Relaxed crystal structures

In2AlP3 (Cc), relaxed in r2SCAN:
{"group": "Cc", "cell": {"a": 7.045, "b": 12.222, "c": 7.039, "beta": 109.34}, "sites": [["Al", "4a", 0, 0.0803, 0], ["In", "4a", 0.0001, 0.4159, -0.0012], ["In", "4a", -0.0007, 0.754, -0.0009], ["P", "4a", 0.3567, 0.0845, 0.1155], ["P", "4a", 0.3858, 0.4263, 0.1395], ["P", "4a", 0.3809, 0.7394, 0.1165]]}

In5P3Te3 (Pmm2), relaxed in r2SCAN:
{"group": "Pmm2", "cell": {"a": 4.271, "b": 12.891, "c": 6.074}, "sites": [["In", "1a", 0, 0, 0], ["In", "2g", 0, 0.3289, 0.0372], ["In", "2h", 0.5, 0.1558, 0.4986], ["P", "1c", 0.5, 0, 0.7595], ["P", "2g", 0, 0.1586, 0.2581], ["Te", "1b", 0, 0.5, 0.3066], ["Te", "2h", 0.5, 0.3443, 0.7333]]}

In5P3Te3 (Pc), relaxed in r2SCAN:
{"group": "Pc", "cell": {"a": 7.399, "b": 12.929, "c": 7.394, "beta": 109.27}, "sites": [["In", "2a", 0, 0.4253, 0], ["In", "2a", -0.0031, 0.7437, 0.0231], ["In", "2a", 0.4974, 0.5817, 0.0068], ["In", "2a", 0.5089, 0.9045, 0.0253], ["In", "2a", 0.4856, 0.2607, -0.0013], ["Te", "2a", 0.3306, 0.0839, 0.1219], ["Te", "2a", 0.8856, 0.2363, 0.1193], ["Te", "2a", 0.8967, 0.923, 0.1639], ["P", "2a", 0.3702, 0.4212, 0.134], ["P", "2a", 0.3672, 0.7415, 0.1313], ["P", "2a", 0.8682, 0.5793, 0.1316]]}

In5P3Te3 (Cm), relaxed in r2SCAN:
{"group": "Cm", "cell": {"a": 18.897, "b": 4.27, "c": 8.523, "beta": 103.15}, "sites": [["In", "2a", 0, 0, 0.5], ["In", "2a", 0.3417, 0, 0.1689], ["In", "2a", 0.3434, 0, 0.6727], ["In", "2a", 0.683, 0, 0.3443], ["In", "2a", 0.6875, 0, 0.8387], ["Te", "2a", 0.0837, 0, 0.2635], ["Te", "2a", 0.0874, 0, 0.8185], ["Te", "2a", 0.4366, 0, 0.9691], ["P", "2a", 0.4215, 0, 0.4602], ["P", "2a", 0.7633, 0, 0.627], ["P", "2a", 0.761, 0, 0.1335]]}
